Relaxed structures from a DFT study of one Cr atom on free-standing pristine monolayer 1H-TaS2

They can include metastable forms and reference structures, such as a clean host or a free molecule. Learned potentials proposed many of the starting structures, and made any amorphous part.

A slab (CrS32Ta16, net moment 1 μB), relaxed in rev-vdW-DF2:
49
Lattice="13.3021 0 0 -6.6511 11.52 0 0 0 17" pbc="T T F"
S 4.977 0.941 6.622
S 8.31 0.944 6.624
S 3.305 3.844 6.62
S 6.644 3.844 6.562
S 9.989 3.851 6.624
S 4.974 6.735 6.621
S 8.324 6.739 6.622
S 1.641 0.949 6.732
S 11.657 0.95 6.735
S -0.001 3.832 6.685
S -1.666 6.718 6.668
S 1.661 6.721 6.674
S -3.338 9.607 6.682
S 0 9.603 6.668
S 3.332 9.605 6.685
S 6.65 9.624 6.732
Ta 3.381 1.953 8.194
Ta 6.641 1.972 8.159
Ta 9.914 1.955 8.19
Ta -1.668 4.779 8.225
Ta 1.676 4.777 8.228
Ta 5.021 4.781 8.161
Ta 8.264 4.783 8.159
Ta 6.65 7.616 8.194
Ta -3.338 7.686 8.224
Ta -0.004 7.682 8.231
Ta 3.353 7.68 8.228
Ta -1.675 10.567 8.224
Ta 1.679 10.576 8.226
Ta 0.003 1.942 8.291
Ta -4.966 10.547 8.291
Ta 4.97 10.546 8.29
S 5.027 0.979 9.756
S 8.263 0.983 9.753
S 11.477 1.054 9.844
S 6.646 3.843 9.755
S -0.002 3.878 9.823
S 3.363 3.866 9.762
S 9.931 3.871 9.753
S -1.67 6.716 9.783
S 1.665 6.719 9.78
S 4.985 6.673 9.762
S 8.317 6.676 9.756
S -3.296 9.582 9.823
S 0 9.608 9.783
S 3.291 9.582 9.823
S 1.82 1.048 9.853
S 6.653 9.42 9.853
Cr 13.295 0.005 10.438

A slab (CrS32Ta16, net moment 2 μB), relaxed in rev-vdW-DF2:
49
Lattice="13.3021 0 0 -6.6511 11.52 0 0 0 17" pbc="T T F"
S 1.688 0.945 6.324
S 11.609 0.947 6.339
S 4.989 0.961 6.329
S 8.31 0.957 6.31
S 3.336 3.847 6.282
S 9.968 3.847 6.283
S -0.005 3.872 6.332
S 6.642 3.856 6.318
S -1.663 6.722 6.31
S 1.659 6.729 6.326
S 4.994 6.714 6.303
S 8.297 6.718 6.325
S -3.328 9.6 6.324
S 0.005 9.6 6.309
S 3.315 9.599 6.319
S 6.652 9.589 6.282
Ta 0.01 1.919 7.814
Ta 6.674 1.949 7.877
Ta 3.331 1.976 7.869
Ta 9.945 1.975 7.87
Ta -1.721 4.796 7.87
Ta 1.719 4.788 7.868
Ta 4.972 4.809 7.881
Ta 8.329 4.784 7.882
Ta -3.336 7.655 7.877
Ta -0.016 7.682 7.878
Ta 3.362 7.666 7.877
Ta 6.629 7.693 7.881
Ta -5.031 10.525 7.869
Ta -1.653 10.548 7.878
Ta 5.023 10.508 7.868
Ta 1.659 10.57 7.879
S 1.691 0.943 9.439
S 11.61 0.944 9.426
S 4.988 0.968 9.423
S 8.312 0.964 9.444
S -0.002 3.875 9.432
S 6.643 3.856 9.444
S -1.668 6.717 9.444
S 1.663 6.724 9.427
S 8.297 6.718 9.437
S -3.334 9.597 9.429
S 3.321 9.598 9.433
S 3.334 3.847 9.47
S 9.97 3.845 9.472
S 4.994 6.715 9.458
S 0.004 9.6 9.452
S 6.65 9.59 9.471
Cr -0.01 1.923 10.718

A slab (CrS32Ta16), relaxed in rev-vdW-DF2:
49
Lattice="13.3021 0 0 -6.6511 11.52 0 0 0 17" pbc="T T F"
S 8.268 0.96 6.624
S 11.602 0.963 6.624
S -0.021 3.871 6.623
S 6.597 3.864 6.621
S 9.936 3.864 6.562
S -1.686 6.759 6.624
S 8.266 6.755 6.622
S 1.647 0.97 6.736
S 4.933 0.969 6.732
S 3.29 3.853 6.685
S 1.626 6.736 6.667
S 4.952 6.74 6.676
S -3.36 9.643 6.732
S -0.046 9.626 6.682
S 3.292 9.623 6.667
S 6.622 9.624 6.686
Ta -0.098 1.977 8.19
Ta 6.673 1.973 8.195
Ta 9.933 1.991 8.16
Ta -1.746 4.8 8.16
Ta 1.622 4.798 8.226
Ta 4.969 4.794 8.229
Ta 8.313 4.799 8.162
Ta -3.36 7.635 8.195
Ta -0.042 7.706 8.225
Ta 3.283 7.704 8.231
Ta 6.644 7.698 8.229
Ta 1.618 10.584 8.225
Ta 4.968 10.595 8.226
Ta 3.295 1.963 8.29
Ta -5.04 10.566 8.29
Ta -1.674 10.568 8.291
S 8.319 0.998 9.756
S 11.556 1.003 9.754
S 1.467 1.073 9.841
S -0.079 3.891 9.755
S 3.289 3.898 9.823
S 6.655 3.886 9.764
S 9.938 3.862 9.756
S -1.693 6.696 9.756
S 1.622 6.734 9.785
S 4.954 6.739 9.78
S 8.277 6.693 9.763
S -0.004 9.602 9.824
S 3.292 9.628 9.786
S 6.583 9.602 9.822
S 5.112 1.068 9.852
S -3.357 9.44 9.852
Cr 3.284 0.025 10.438

A slab (CrS32Ta16, net moment 2 μB), relaxed in rev-vdW-DF2:
49
Lattice="13.3021 0 0 -6.6511 11.52 0 0 0 17" pbc="T T F"
S 11.638 1.343 6.429
S 3.134 9.398 6.567
S 8.153 0.992 6.698
S 0.05 3.894 6.823
S 9.924 4.001 6.774
S 1.689 0.854 6.889
S 4.899 0.989 6.923
S 6.554 3.872 6.885
S 1.7 6.67 6.905
S -1.66 6.761 6.89
S -3.327 9.555 6.942
S -0.042 9.587 6.862
S 3.338 3.803 6.99
S 5.048 6.773 7.018
S 8.27 6.788 7.002
S 6.583 9.658 7.486
Ta 4.521 10.957 7.638
Ta 9.804 1.999 8.197
Ta 0.029 1.945 8.313
Ta 1.675 10.639 8.298
Ta 6.627 1.925 8.418
Ta -1.63 4.788 8.38
Ta 8.259 4.771 8.434
Ta 0.051 7.668 8.438
Ta 3.236 1.834 8.535
Ta 1.657 4.771 8.492
Ta -3.287 7.653 8.51
Ta 3.341 7.696 8.455
Ta -1.632 10.582 8.467
Ta 5.009 4.789 8.55
Ta -4.798 10.56 8.624
Ta 6.681 7.575 8.76
Cr 6.049 10.732 9.584
S 11.508 1.073 9.697
S 3.655 9.765 9.742
S 8.326 0.966 9.898
S 9.984 3.795 9.896
S 4.993 0.97 10.039
S -0.044 3.79 9.969
S 6.648 3.793 10.047
S -1.592 6.675 10.003
S 1.715 6.729 10.024
S 0.127 9.616 9.951
S 3.295 3.792 10.069
S 8.465 6.553 10.114
S -3.136 9.565 10.116
S 1.364 0.882 10.16
S 4.902 6.717 10.16
S 7.161 9.165 10.571

A slab (CrS32Ta16, net moment 3 μB), relaxed in rev-vdW-DF2:
49
Lattice="13.3021 0 0 -6.6511 11.52 0 0 0 17" pbc="T T F"
S 3.349 8.796 6.164
S 1.472 6.649 7.285
S 5.229 6.63 7.25
S 3.378 3.81 7.384
S 1.721 0.992 7.497
S 5.042 0.964 7.507
S 11.684 0.959 7.478
S 0.009 3.817 7.479
S 6.744 3.806 7.47
S 10.018 3.771 7.506
S -1.665 6.715 7.488
S 8.383 6.721 7.466
S 6.611 9.692 7.526
Ta 3.445 10.647 7.461
S 8.405 0.886 7.556
S -3.3 9.626 7.569
S 0.077 9.649 7.626
Ta 3.374 7.556 8.464
Ta 1.747 4.794 8.936
Ta 5.017 4.8 8.936
Ta 3.383 1.966 9.041
Ta -0.011 7.68 9.027
Ta 6.706 7.739 8.959
Ta 0.058 1.913 9.073
Ta 6.683 1.942 9.083
Ta -1.657 4.784 9.054
Ta 8.397 4.798 9.052
Ta -3.307 7.656 9.084
Ta -4.994 10.636 9.099
Ta -1.642 10.638 9.132
Ta 10.081 1.947 9.154
Cr 5.348 10.837 9.184
Ta 1.411 10.776 9.463
S 3.486 9.63 9.725
S 4.922 6.831 10.345
S 1.824 6.826 10.363
S 1.744 1.038 10.643
S 0.091 3.906 10.566
S 3.378 3.924 10.556
S 6.654 3.915 10.574
S -1.617 6.714 10.621
S 8.283 6.754 10.597
S -3.331 9.62 10.634
S 6.686 9.605 10.617
S 5.006 1.036 10.663
S 11.758 0.993 10.707
S 10.022 3.866 10.667
S 8.353 1.132 10.836
S -0.095 9.496 10.785

A slab (CrS32Ta16, net moment 3 μB), relaxed in rev-vdW-DF2:
49
Lattice="13.3021 0 0 -6.6511 11.52 0 0 0 17" pbc="T T F"
S 2.693 9.201 6.411
S 6.119 9.528 6.568
S 11.899 1.24 6.768
S 4.972 6.625 6.779
S 8.6 0.852 6.863
S 10.038 3.882 6.938
S 1.477 6.554 6.928
S 3.315 3.752 7.036
S 6.717 3.786 6.953
S 8.382 6.793 6.955
S -0.264 9.563 7.01
S 4.969 0.938 7.132
S 0.073 3.872 7.065
S -1.715 6.742 7.052
S 1.644 0.758 7.396
S -3.465 9.67 7.423
Ta 4.093 10.748 7.398
Ta 3.243 7.552 8.245
Cr 6.494 11.002 8.181
Ta 6.619 7.756 8.289
Ta 1.424 10.514 8.443
Ta 6.749 1.866 8.545
Ta 10.071 2.03 8.506
Ta 5.02 4.787 8.471
Ta 8.357 4.809 8.495
Ta -1.666 4.821 8.6
Ta 1.738 4.797 8.632
Ta -0.015 7.623 8.595
Ta 3.394 1.967 8.745
Ta 0.059 2.153 8.717
Ta -3.289 7.632 8.716
Ta -1.618 10.607 8.788
Ta -4.545 10.83 9.429
S 3.397 9.611 9.518
S 11.682 0.529 9.651
S 4.997 6.841 9.873
S 6.806 9.587 9.93
S 8.436 0.912 10.038
S 6.71 3.863 10.044
S 9.981 3.828 10.127
S 8.194 6.748 10.052
S 1.752 6.795 10.076
S 5.148 1.076 10.249
S 3.466 3.97 10.183
S -1.619 6.679 10.219
S 0.088 9.547 10.213
S 0.001 3.961 10.269
S -3.044 9.406 10.548
S 1.776 1.31 10.589

A slab (CrS32Ta16, net moment 2 μB), relaxed in rev-vdW-DF2:
49
Lattice="13.3021 0 0 -6.6511 11.52 0 0 0 17" pbc="T T F"
S 6.648 9.019 6.303
S 4.799 6.681 7.148
S 8.5 6.683 7.146
S 6.647 3.806 7.249
S 3.269 3.786 7.309
S 10.025 3.787 7.315
S -1.624 6.71 7.335
S 1.616 6.71 7.331
S 1.551 0.852 7.393
S 11.748 0.852 7.39
S 4.967 0.954 7.373
S 8.325 0.96 7.377
S 0 3.765 7.365
S 0.001 9.609 7.457
S -3.3 9.656 7.485
S 3.298 9.657 7.486
Cr 6.651 10.625 7.648
Ta 6.65 7.651 8.404
Ta 4.983 4.796 8.775
Ta 8.304 4.802 8.774
Ta 3.346 1.926 8.944
Ta 6.638 1.917 8.897
Ta 9.958 1.915 8.943
Ta -1.632 4.774 8.899
Ta 1.636 4.779 8.897
Ta -3.274 7.667 8.877
Ta 3.274 7.666 8.876
Ta -0.002 1.937 9.02
Ta 0.004 7.629 8.958
Ta -1.613 10.633 9.03
Ta 1.613 10.636 9.032
Ta -4.666 10.793 9.265
Ta 4.669 10.796 9.263
S 6.652 9.59 9.833
S 5.087 6.797 10.234
S 8.211 6.8 10.235
S 3.374 3.907 10.425
S 6.648 3.928 10.372
S 9.92 3.906 10.417
S 5.014 1.06 10.541
S 8.279 1.067 10.536
S 0 3.881 10.516
S -1.688 6.694 10.481
S 1.682 6.691 10.483
S -3.192 9.475 10.626
S 3.193 9.475 10.622
S 0.001 9.573 10.557
S 1.694 1.13 10.695
S 11.604 1.129 10.697

A slab (CrS32Ta16, net moment 2 μB), relaxed in rev-vdW-DF2:
49
Lattice="13.3021 0 0 -6.6511 11.52 0 0 0 17" pbc="T T F"
S 0 4.029 6.844
S -3.161 9.504 6.845
S 3.161 9.506 6.844
S 4.972 0.975 6.922
S 8.324 0.977 6.93
S 3.328 3.824 6.924
S 9.967 3.823 6.93
S -1.643 6.732 6.907
S 1.639 6.733 6.907
S 5.005 6.727 6.924
S 8.293 6.726 6.921
S -0.001 9.576 6.906
S 1.582 0.911 6.985
S 11.72 0.914 6.985
S 6.649 3.841 6.951
S 6.652 9.695 6.985
Cr -0.002 0.002 8.499
Ta 3.277 1.903 8.499
Ta 6.633 1.904 8.5
Ta 10.019 1.895 8.499
Ta 0.003 2.386 8.5
Ta 4.969 4.811 8.499
Ta 8.318 4.824 8.5
Ta -1.76 4.861 8.499
Ta 1.756 4.862 8.5
Ta -3.323 7.564 8.499
Ta 3.318 7.569 8.499
Ta 0 7.68 8.5
Ta 6.645 7.731 8.499
Ta -4.587 10.326 8.499
Ta 4.586 10.326 8.5
Ta -1.562 10.616 8.499
Ta 1.559 10.612 8.499
S 1.583 0.91 10.013
S 11.721 0.913 10.014
S 6.649 3.841 10.048
S 6.653 9.695 10.014
S 4.972 0.974 10.077
S 8.325 0.977 10.069
S 3.329 3.823 10.075
S 9.968 3.822 10.069
S -1.644 6.732 10.092
S 1.639 6.734 10.092
S 5.005 6.727 10.074
S 8.294 6.726 10.078
S -0.002 9.577 10.092
S -0.001 4.029 10.156
S -3.161 9.505 10.153
S 3.161 9.506 10.155

A slab (CrS32Ta16, net moment 2 μB), relaxed in rev-vdW-DF2:
49
Lattice="13.3021 0 0 -6.6511 11.52 0 0 0 17" pbc="T T F"
S 1.76 1.325 6.482
S 11.547 0.949 6.705
S 6.48 9.515 6.698
S 4.992 0.888 6.847
S 8.285 1.007 6.801
S -0.061 3.942 6.758
S 3.378 3.92 6.756
S 9.916 3.887 6.818
S 5.036 6.746 6.847
S 1.633 6.78 6.845
S 3.281 9.627 6.836
S 6.682 3.866 6.871
S -1.721 6.803 6.911
S 8.337 6.803 6.94
S -0.068 9.622 6.892
S -3.522 9.714 7.37
Cr -5.456 10.997 7.495
Ta -0.084 1.898 8.178
Ta 3.345 1.958 8.27
Ta 1.684 4.776 8.322
Ta 6.64 1.915 8.402
Ta 9.971 1.942 8.354
Ta -1.729 4.811 8.385
Ta 4.999 4.81 8.393
Ta -0.027 7.707 8.442
Ta 3.373 7.688 8.379
Ta 1.635 10.629 8.376
Ta 5.009 10.575 8.359
Ta 8.345 4.856 8.453
Ta 6.646 7.713 8.49
Ta -3.348 7.609 8.622
Ta -1.587 10.604 8.593
S 1.61 0.829 9.599
Ta -4.879 9.932 9.607
S 0.022 3.774 9.835
S 11.664 1.002 9.882
S 3.303 3.811 9.904
S 1.684 6.692 9.914
S 3.3 9.636 9.908
S 4.937 1.036 10.002
S 8.327 1.006 9.952
S 6.647 3.842 9.962
S 9.974 3.809 9.977
S -1.581 6.621 10.048
S 4.959 6.681 9.976
S 0.139 9.588 10.028
S 8.261 6.716 10.136
S 6.27 9.471 10.314
S -2.81 9.454 10.518

A slab (CrS32Ta16, net moment 2 μB), relaxed in rev-vdW-DF2:
49
Lattice="13.3021 0 0 -6.6511 11.52 0 0 0 17" pbc="T T F"
S 1.658 0.992 6.334
S 4.998 0.966 6.281
S 8.304 0.976 6.316
S 11.63 0.966 6.281
S 0 3.842 6.308
S 3.323 3.848 6.32
S 6.657 3.836 6.299
S 9.959 3.839 6.319
S -1.666 6.72 6.323
S 1.667 6.719 6.307
S 4.98 6.719 6.317
S 8.314 6.709 6.281
S -3.302 9.586 6.325
S -0.001 9.602 6.326
S 3.323 9.598 6.307
S 6.621 9.587 6.337
Ta -4.981 10.558 7.815
Ta -0.06 1.917 7.869
Ta 3.383 1.91 7.867
Ta 6.634 1.931 7.878
Ta 9.992 1.907 7.879
Ta -1.675 4.772 7.874
Ta 1.65 4.8 7.874
Ta 5.023 4.783 7.874
Ta 8.293 4.811 7.878
Ta -3.368 7.647 7.869
Ta 6.686 7.63 7.867
Ta 0.01 7.671 7.874
Ta 3.323 7.69 7.875
Ta -1.657 10.615 7.868
Ta 1.684 10.588 7.874
Ta 4.957 10.614 7.869
S 1.661 0.995 9.431
S 8.305 0.976 9.44
S -0.005 3.839 9.441
S 3.326 3.845 9.427
S 9.959 3.839 9.437
S -1.671 6.717 9.425
S 1.666 6.719 9.446
S 4.984 6.717 9.43
S -3.297 9.583 9.44
S 0 9.608 9.422
S 3.323 9.603 9.441
S 6.621 9.584 9.428
S 4.997 0.967 9.468
S 11.631 0.965 9.47
S 6.657 3.836 9.456
S 8.313 6.709 9.468
Cr -5.001 10.566 10.718

A slab (CrS32Ta16, net moment 1 μB), relaxed in rev-vdW-DF2:
49
Lattice="13.3021 0 0 -6.6511 11.52 0 0 0 17" pbc="T T F"
S 4.967 0.964 6.62
S 8.308 0.963 6.561
S 11.652 0.971 6.624
S 6.637 3.856 6.62
S 9.987 3.858 6.62
S -0.011 9.581 6.62
S 3.322 9.583 6.625
S 1.662 0.951 6.684
S -0.004 3.84 6.669
S 3.325 3.84 6.669
S -1.674 6.726 6.682
S 1.661 6.723 6.669
S 4.995 6.725 6.683
S 8.312 6.743 6.732
S -3.347 9.59 6.732
S 6.669 9.589 6.734
Ta -0.003 1.898 8.225
Ta 3.337 1.899 8.226
Ta 6.684 1.901 8.16
Ta 9.925 1.903 8.159
Ta 8.314 4.734 8.192
Ta -1.68 4.805 8.224
Ta 1.666 4.798 8.23
Ta 5.012 4.8 8.226
Ta -0.013 7.692 8.224
Ta 3.343 7.694 8.225
Ta -1.605 10.593 8.193
Ta 1.651 10.612 8.159
Ta 4.928 10.595 8.189
Ta -3.304 7.667 8.29
Ta 6.632 7.667 8.29
Ta -4.987 10.582 8.29
S 1.662 0.998 9.823
S 5.026 0.986 9.76
S 8.309 0.962 9.755
S 11.594 0.992 9.751
S -0.007 3.838 9.781
S 3.329 3.838 9.782
S 6.647 3.794 9.76
S 9.979 3.795 9.757
S -1.632 6.702 9.822
S 1.661 6.727 9.781
S 4.955 6.702 9.823
S 0.04 9.62 9.758
S 3.275 9.623 9.751
S 6.489 9.694 9.845
S 8.315 6.54 9.851
S -3.169 9.688 9.85
Cr 8.307 8.644 10.439

A slab (CrS32Ta16, net moment 2 μB), relaxed in rev-vdW-DF2:
49
Lattice="13.3021 0 0 -6.6511 11.52 0 0 0 17" pbc="T T F"
S 8.649 6.539 6.436
S 4.712 6.662 6.571
S 6.6 3.691 6.696
S 10.082 3.72 6.773
S -1.593 6.734 6.836
S 4.963 0.875 6.931
S 8.289 0.861 6.891
S 0.033 3.833 6.901
S 3.298 3.816 6.858
S 1.634 6.768 6.922
S -3.407 9.679 6.898
S 11.674 0.896 7.014
S 1.626 0.982 6.953
S -0.032 9.632 6.988
S 3.394 9.63 7.02
S 6.665 9.513 7.493
Ta 6.758 7.075 7.638
Ta 8.293 4.618 8.201
Ta 5.065 4.774 8.303
Ta -3.291 7.694 8.324
Ta 6.643 1.911 8.421
Ta 9.912 1.906 8.435
Ta -1.667 4.82 8.389
Ta 0.005 1.966 8.518
Ta 3.36 1.959 8.472
Ta 1.691 4.83 8.451
Ta -0.031 7.702 8.5
Ta 3.341 7.691 8.458
Ta -1.776 10.527 8.538
Ta 1.659 10.575 8.551
Ta -4.897 10.719 8.632
Ta 4.913 10.645 8.762
Cr 7.317 8.507 9.588
S 8.348 6.554 9.711
S 5.292 6.928 9.745
S 6.665 3.853 9.907
S 9.933 3.875 9.909
S 4.997 0.963 10.037
S 8.267 0.98 10.045
S -0.011 3.933 10.011
S 3.413 3.945 9.969
S -1.727 6.706 9.972
S 1.695 6.757 10.026
S 1.732 1.142 10.119
S 11.562 1.18 10.111
S -0.061 9.601 10.079
S -3.534 9.387 10.167
S 3.276 9.534 10.162
S 6.53 10.268 10.564

A slab (CrS32Ta16, net moment 3 μB), relaxed in rev-vdW-DF2:
49
Lattice="13.3021 0 0 -6.6511 11.52 0 0 0 17" pbc="T T F"
S 8.56 6.439 6.406
S 4.679 6.576 6.451
S 6.667 3.646 6.75
S -1.561 6.651 6.735
S 10.013 3.646 6.81
S 3.231 3.796 6.787
S 1.603 6.703 6.778
S 0.018 3.725 6.929
S -0.019 9.604 6.867
S 3.408 9.693 6.942
S 4.88 0.88 6.963
S 8.298 0.896 6.957
S 11.737 0.89 7.133
S 6.562 9.471 7.083
S -3.733 9.778 7.354
S 1.631 0.897 7.487
Ta 6.666 7.161 7.567
Ta 5.004 4.739 8.215
Ta 8.322 4.714 8.252
Ta -3.162 7.507 8.28
Ta 3.262 7.681 8.279
Ta -1.715 4.726 8.37
Ta 1.623 4.84 8.406
Ta 0.024 7.673 8.399
Ta 6.554 1.872 8.456
Ta 9.95 1.907 8.532
Ta -1.625 10.419 8.488
Ta 1.641 10.509 8.498
Ta 3.405 2.154 8.558
Ta 5.066 10.552 8.717
Ta -0.082 2.054 8.764
Cr 7.944 9.025 8.831
S 5.115 6.808 9.574
S 8.143 6.83 9.605
Ta -4.381 11.245 9.599
S 6.638 3.869 9.871
S -1.675 6.639 9.929
S 1.706 6.757 9.947
S 8.228 0.925 10.042
S 9.897 3.893 9.973
S 3.422 4.092 9.994
S 3.347 9.506 10.044
S 4.746 0.763 10.134
S -0.051 4.091 10.072
S -0.001 9.529 10.058
S 11.553 1.021 10.228
S -3.218 9.233 10.23
S 6.852 10.1 10.429
S 1.627 1.708 10.594

A slab (CrS32Ta16, net moment 2 μB), relaxed in rev-vdW-DF2:
49
Lattice="13.3021 0 0 -6.6511 11.52 0 0 0 17" pbc="T T F"
S 6.013 9.371 6.436
S 11.67 1.035 6.838
S 8.393 7.007 6.833
S 9.943 3.893 6.92
S 4.864 6.568 6.882
S 3.097 9.558 6.889
S 8.275 0.991 6.959
S 3.278 3.711 7.03
S -0.015 3.795 6.974
S 6.653 3.832 6.964
S 1.577 6.683 6.989
S -1.681 6.781 7.029
S 4.985 0.941 7.092
S -0.052 9.622 7.09
S 1.634 0.593 7.254
S -3.164 9.653 7.288
Cr -5.37 9.569 7.412
Ta 4.878 10.58 8.239
Ta 6.557 7.521 8.368
Ta -0.004 1.901 8.542
Ta 9.966 1.92 8.45
Ta 4.97 4.749 8.529
Ta -1.699 4.812 8.5
Ta 1.653 4.762 8.548
Ta 8.286 4.915 8.463
Ta 3.288 7.654 8.482
Ta 6.653 1.931 8.58
Ta -0.018 7.677 8.61
Ta 1.641 10.62 8.566
Ta 3.388 1.867 8.697
Ta -3.32 7.642 8.675
Ta -1.515 10.668 8.799
Ta -4.41 10.77 9.361
S 6.735 9.631 9.506
S 11.648 0.884 9.981
S 9.932 3.853 10.014
S 4.95 6.74 10.047
S 3.399 9.603 9.987
S 8.388 1.031 10.107
S -0.055 3.841 10.078
S 3.332 3.875 10.143
S 6.711 3.905 10.069
S 1.685 6.694 10.099
S 8.204 6.753 10.102
S -1.638 6.652 10.162
S 0.156 9.569 10.228
S 5.093 1.078 10.304
S 1.575 1.228 10.427
S -3.002 9.399 10.564

A slab (CrS32Ta16, net moment 2 μB), relaxed in rev-vdW-DF2:
49
Lattice="13.3021 0 0 -6.6511 11.52 0 0 0 17" pbc="T T F"
S 11.311 0.758 6.428
S 0.083 4.096 6.569
S 9.872 3.952 6.697
S 8.152 0.915 6.773
S 3.307 9.518 6.822
S 6.578 3.897 6.885
S 1.728 6.702 6.905
S -1.669 6.75 6.862
S 8.248 6.772 6.923
S -3.284 9.612 6.941
S -0.03 9.566 6.889
S 6.76 9.62 6.889
S 4.912 0.952 7.002
S 3.313 3.75 7.018
S 5.03 6.717 6.99
S 1.582 0.978 7.487
Ta -0.573 2.114 7.637
Ta 9.825 2.017 8.196
Ta -1.723 4.738 8.298
Ta 4.983 10.511 8.311
Ta 6.652 1.97 8.433
Ta 8.302 4.806 8.418
Ta 0.039 7.632 8.438
Ta 1.693 10.526 8.379
Ta 1.663 4.769 8.455
Ta -3.325 7.631 8.466
Ta 3.351 7.688 8.492
Ta 6.684 7.791 8.535
Ta -1.617 10.528 8.509
Ta 5.01 4.777 8.55
Ta -4.888 10.384 8.625
Ta 3.436 1.935 8.761
Cr 0.387 0.903 9.585
S 11.481 1.005 9.696
S 0.027 3.46 9.741
S 8.36 0.964 9.896
S 9.981 3.813 9.898
S 6.694 3.855 10.046
S -1.609 6.59 9.951
S 1.684 6.66 10.025
S 8.312 6.7 10.038
S 0.078 9.551 10.004
S 3.351 9.651 9.968
S 5.213 0.901 10.114
S 5.018 6.76 10.069
S -3.197 9.442 10.116
S 3.288 3.905 10.161
S 6.572 9.887 10.158
S 2.3 0.726 10.572

A slab (CrS32Ta16), relaxed in rev-vdW-DF2:
49
Lattice="13.3021 0 0 -6.6511 11.52 0 0 0 17" pbc="T T F"
S 1.65 1.149 6.721
S -3.186 9.522 6.724
S 6.484 9.521 6.72
S 8.301 0.979 6.835
S 3.339 3.83 6.85
S 6.646 3.846 6.832
S 9.957 3.846 6.835
S -1.702 6.719 6.85
S 5.006 6.718 6.85
S -0.016 9.639 6.85
S 4.951 0.951 6.878
S 11.654 0.954 6.88
S -0.032 3.831 6.854
S 1.647 6.732 6.884
S 8.306 6.761 6.878
S 3.32 9.636 6.854
Cr -5.003 10.571 7.369
Ta 0.045 1.913 8.437
Ta 3.263 1.911 8.435
Ta 6.644 1.936 8.405
Ta 9.96 1.932 8.405
Ta 1.661 4.747 8.404
Ta -1.691 4.8 8.396
Ta 4.995 4.799 8.395
Ta 8.299 4.803 8.405
Ta -3.32 7.746 8.436
Ta -0.066 7.721 8.404
Ta 3.373 7.713 8.404
Ta 6.63 7.743 8.435
Ta -1.714 10.527 8.436
Ta 5.019 10.528 8.437
Ta 1.651 10.589 8.396
Ta -5.001 10.57 9.711
S 1.647 6.732 9.918
S 4.976 0.966 9.977
S 8.301 0.976 9.97
S 11.629 0.969 9.978
S 6.644 3.847 9.971
S 9.959 3.848 9.97
S -0.043 3.866 9.962
S 3.35 3.864 9.965
S -1.677 6.692 9.966
S 4.983 6.691 9.965
S 8.305 6.732 9.977
S 0.02 9.631 9.966
S 3.284 9.628 9.962
S 1.651 1.305 10.279
S -3.048 9.443 10.279
S 6.348 9.442 10.28
